Relaxed surfaces of LiMgNaSn2Se4 (R3m)

Miller indices refer to the conventional cell with roughly a = 4.2 Å, c = 41.8 Å. A slab's termination, or an adsorbate's site, needn't be the most stable one. Unless it was free, the lattice is the bulk crystal's, which may come from another functional.

A (10-17) slab (4 Li, 4 Mg, 4 Na, 16 Se and 8 Sn atoms), relaxed in r2SCAN+rVV10 with the first 16 atoms held:
36
Lattice="4.2341 0 0 -2.117 16.6751 0 0 0 26.3409" pbc="T T F"
Na 0 0.437 11.187
Se 0 14.778 11.158
Se 2.117 2.507 11.373
Sn 0 4.453 11.634
Se 2.117 6.822 11.642
Sn 0 8.765 11.904
Se 2.117 11.225 11.858
Li 0 12.305 12.636
Mg 0 15.282 13.705
Na 2.117 2.318 14.334
Se 2.117 16.659 14.305
Se 0 4.388 14.521
Sn 2.117 6.335 14.781
Se 0 8.703 14.789
Se 0 13.106 15.005
Sn 2.117 10.647 15.051
Se 2.114 13.01 7.99
Mg -0.002 11.595 8.117
Na -0.003 15.358 8.089
Se -0.003 0.592 8.363
Sn 2.11 2.41 8.544
Se 0 4.837 8.696
Sn 2.11 6.592 8.76
Se 0.005 9.252 8.825
Li 2.121 9.945 9.749
Mg 2.117 13.417 10.55
Li 2.116 14.391 15.764
Mg 0.007 0.656 16.816
Se 2.123 1.934 17.437
Na 0.002 4.112 17.442
Se 2.117 6.398 17.595
Sn -0.006 8.259 17.642
Se 2.122 10.785 17.793
Sn -0.011 12.714 17.886
Se 2.129 15.124 18.148
Li 0.01 16.331 18.703

A (11-20) slab (5 Li, 5 Mg, 5 Na, 20 Se and 10 Sn atoms), relaxed in r2SCAN+rVV10:
45
Lattice="7.3336 0 0 2.4445 14.3128 0 0 0 23.2882" pbc="T T F"
Li 2.624 11.598 7.178
Se 7.547 10.875 7.334
Sn 4.632 8.722 7.369
Se 2.647 14.228 7.418
Se 4.685 3.712 7.505
Sn 6.909 5.108 7.466
Se 2.424 7.284 7.457
Na 2.335 1.98 7.631
Mg 7.739 13.271 7.882
Se 6.026 7.2 9.214
Sn 8.55 8.893 9.295
Na 6.033 2.011 9.447
Sn 3.483 5.346 9.425
Se 3.796 10.712 9.356
Se 3.717 0.04 9.542
Se 0.996 3.785 9.493
Li 6.265 11.182 9.483
Mg 3.773 13.336 9.483
Na 2.369 2.068 11.644
Se 4.879 3.685 11.644
Sn 7.086 5.197 11.644
Se 2.58 7.386 11.644
Sn 4.898 8.57 11.644
Se 7.433 10.997 11.644
Li 2.557 11.217 11.644
Mg 7.429 13.479 11.644
Se 2.618 14.144 11.644
Se 3.717 0.04 13.746
Na 6.033 2.011 13.841
Se 0.996 3.785 13.795
Li 6.265 11.182 13.805
Mg 3.773 13.336 13.806
Sn 3.483 5.346 13.863
Se 3.796 10.712 13.932
Sn 8.55 8.893 13.993
Se 6.026 7.2 14.074
Mg 7.739 13.271 15.406
Na 2.335 1.98 15.657
Se 4.685 3.712 15.783
Sn 6.909 5.108 15.822
Se 2.424 7.284 15.831
Sn 4.632 8.722 15.919
Se 2.647 14.228 15.87
Se 7.547 10.875 15.954
Li 2.624 11.598 16.11

A (10-17) slab (8 Li, 8 Mg, 8 Na, 32 Se and 16 Sn atoms), relaxed in r2SCAN+rVV10 with the first 30 atoms held:
72
Lattice="8.4682 0 0 -2.117 16.6751 0 0 0 27.4094" pbc="T T F"
Mg 2.117 5.875 11.626
Mg 6.351 5.875 11.626
Se 0 7.252 12.226
Se 4.234 7.252 12.226
Na 2.117 9.586 12.255
Na 6.351 9.586 12.255
Se 0 11.656 12.442
Se 4.234 11.656 12.442
Sn 2.117 13.603 12.702
Sn 6.351 13.603 12.702
Se 0 15.972 12.71
Se 4.234 15.972 12.71
Se 2.117 3.699 12.926
Se 6.351 3.699 12.926
Sn 0 1.24 12.972
Sn 4.234 1.24 12.972
Li 0 4.779 13.705
Li 4.234 4.779 13.705
Mg 0 7.756 14.773
Mg 4.234 7.756 14.773
Se 2.117 9.134 15.374
Se 6.351 9.134 15.374
Na 0 11.467 15.403
Na 4.234 11.467 15.403
Se 2.117 13.537 15.589
Se 6.351 13.537 15.589
Sn 0 15.484 15.849
Sn 4.234 15.484 15.849
Se 0 1.178 15.857
Se 4.234 1.178 15.857
Li 2.115 16.464 8.353
Mg 4.237 4.268 8.998
Se 2.102 5.622 9.027
Se 6.373 5.621 9.028
Mg 0.005 4.179 9.11
Na -0.007 7.905 9.222
Na 4.24 7.915 9.238
Se 2.114 9.829 9.413
Se 6.349 9.841 9.412
Se 4.245 1.913 9.592
Sn 0.003 11.62 9.625
Sn 4.219 11.624 9.625
Se 2.119 14.176 9.57
Se 6.352 14.024 9.662
Se 0.012 1.828 9.759
Sn -0.145 15.817 9.934
Sn 4.37 15.812 9.933
Li 2.148 2.488 10.739
Li 6.339 2.486 10.738
Sn 2.106 3.155 16.173
Sn 6.351 3.154 16.176
Se 0.003 5.631 16.181
Se 4.238 5.614 16.185
Li 2.128 6.887 16.844
Li 6.343 6.891 16.846
Mg 2.196 9.79 17.96
Mg 6.273 9.796 17.961
Se 4.231 11.207 18.333
Se 0.003 11.055 18.464
Na 2.115 13.25 18.542
Na 6.347 13.252 18.53
Se -0.039 15.488 18.565
Se 4.266 15.513 18.564
Sn 0.001 0.635 18.719
Sn 4.239 0.968 18.779
Se 2.231 3.11 18.848
Se 6.24 3.102 18.852
Sn 4.227 5.068 19.049
Sn -0.003 5.741 19.076
Se 2.052 7.537 19.247
Se 6.423 7.544 19.248
Li 0.002 8.924 19.827

A (1 0 -1 10) slab (4 Li, 4 Mg, 4 Na, 16 Se and 8 Sn atoms), relaxed in r2SCAN+rVV10 with the first 11 atoms held:
36
Lattice="4.2341 0 0 0 18.8216 0 0 0 25.6492" pbc="T T F"
Se 0 18.808 10.791
Se 2.117 15.421 12.076
Sn 0 13.004 12.532
Se 2.117 11.045 12.599
Li 0 16.616 12.662
Sn 0 8.708 12.987
Se 2.117 6.745 13.056
Mg 0 0.909 13.218
Na 0 4.673 13.218
Se 2.117 2.367 13.58
Se 0 17.803 14.864
Se 2.117 2.337 7.655
Sn 0 4.117 7.67
Na 0 0.213 7.793
Se 2.117 16.724 7.902
Mg 0 15.285 8.141
Se 0 13.037 9.08
Sn 2.117 10.508 9.747
Se 0 8.695 9.88
Li 2.117 13.847 10.097
Sn 2.117 6.458 10.317
Se 0 4.421 10.373
Mg 2.117 17.339 10.428
Na 2.117 2.333 10.576
Se 0 13.333 15.269
Sn 2.117 15.303 15.328
Li 2.117 0.32 15.468
Sn 2.117 11.026 15.578
Se 0 9.14 15.735
Mg 2.117 3.421 15.971
Na 2.117 6.921 16.106
Se 0 4.826 16.274
Se 2.117 1.522 17.64
Sn 0 17.735 17.829
Se 2.117 15.894 17.941
Li 0 2.725 17.983

A (10-14) slab (6 Li, 6 Mg, 6 Na, 24 Se and 12 Sn atoms), relaxed in r2SCAN+rVV10 with the first 20 atoms held:
54
Lattice="8.4682 0 0 0 15.1248 0 0 0 25.2299" pbc="T T F"
Sn 2.117 6.095 10.88
Sn 6.351 6.095 10.88
Se 0 8.41 11.381
Se 4.234 8.41 11.381
Mg 0 15.07 11.689
Mg 4.234 15.07 11.689
Sn 2.117 10.256 12.042
Sn 6.351 10.256 12.042
Se 0 12.671 12.508
Se 4.234 12.671 12.508
Se 2.117 1.168 12.563
Se 6.351 1.168 12.563
Na 0 3.445 13.077
Na 4.234 3.445 13.077
Li 2.117 13.566 13.494
Li 6.351 13.566 13.494
Se 2.117 5.43 13.69
Se 6.351 5.43 13.69
Sn 0 7.28 14.35
Sn 4.234 7.28 14.35
Sn 0.003 5.311 7.621
Se 2.024 7.107 7.911
Se 6.431 7.095 7.933
Sn 8.461 8.888 8.507
Sn 4.24 8.877 8.62
Se 6.285 11.423 8.78
Mg 2.096 13.821 8.847
Mg 6.362 13.854 8.761
Se 2.16 11.387 9.021
Se 0.001 0.114 9.105
Se 4.224 0.089 9.111
Na 2.228 2.371 9.778
Na 6.244 2.369 9.782
Se 0.001 4.249 10.144
Li 8.388 11.6 10.097
Li 4.294 11.866 10.121
Se 4.239 4.361 10.298
Se 6.346 9.829 14.718
Se 2.128 9.727 14.815
Mg 6.36 1.267 15.15
Mg 2.117 1.265 15.154
Sn 4.264 11.621 15.314
Sn 8.423 11.716 15.325
Se 4.244 2.352 16.031
Se 8.467 2.383 16.018
Se 2.099 13.942 15.975
Se 6.376 13.926 15.98
Na 2.124 4.584 16.52
Na 6.364 4.635 16.536
Li 0.01 15.048 16.806
Li 4.229 14.997 16.775
Se 0.116 6.699 17
Se 4.145 6.69 16.978
Sn 2.128 8.331 17.479

A (0001) slab (4 Li, 4 Mg, 4 Na, 16 Se and 8 Sn atoms), relaxed in r2SCAN+rVV10 with the first 16 atoms held:
36
Lattice="8.4682 0 0 -4.2341 7.3336 0 0 0 29.1328" pbc="T T F"
Se 0 0 13.107
Se 4.234 0 13.107
Se -2.117 3.667 13.107
Se 2.117 3.667 13.107
Li 0 2.445 13.635
Li 4.234 2.445 13.635
Li -2.117 6.111 13.635
Li 2.117 6.111 13.635
Mg 0 0 15.642
Mg 4.234 0 15.642
Mg -2.117 3.667 15.642
Mg 2.117 3.667 15.642
Se 0 2.445 16.516
Se 4.234 2.445 16.516
Se -2.117 6.111 16.516
Se 2.117 6.111 16.516
Sn -4.231 7.332 8.083
Se 0.001 2.408 9.416
Se 4.235 2.444 9.439
Se -2.149 6.13 9.414
Se 2.149 6.128 9.416
Sn 2.181 1.257 10.906
Sn 6.289 1.258 10.905
Sn 4.236 4.816 10.906
Sn 0.008 4.885 11.08
Na 6.354 1.221 18.429
Na 2.112 1.182 18.465
Na -0.034 4.909 18.45
Na 4.267 4.914 18.465
Se 8.388 0.046 20.186
Se 4.31 0.051 20.165
Se 6.345 3.576 20.165
Se 2.116 3.668 20.286
Sn -0.145 2.373 21.579
Sn 4.37 2.366 21.578
Sn 2.107 6.272 21.579
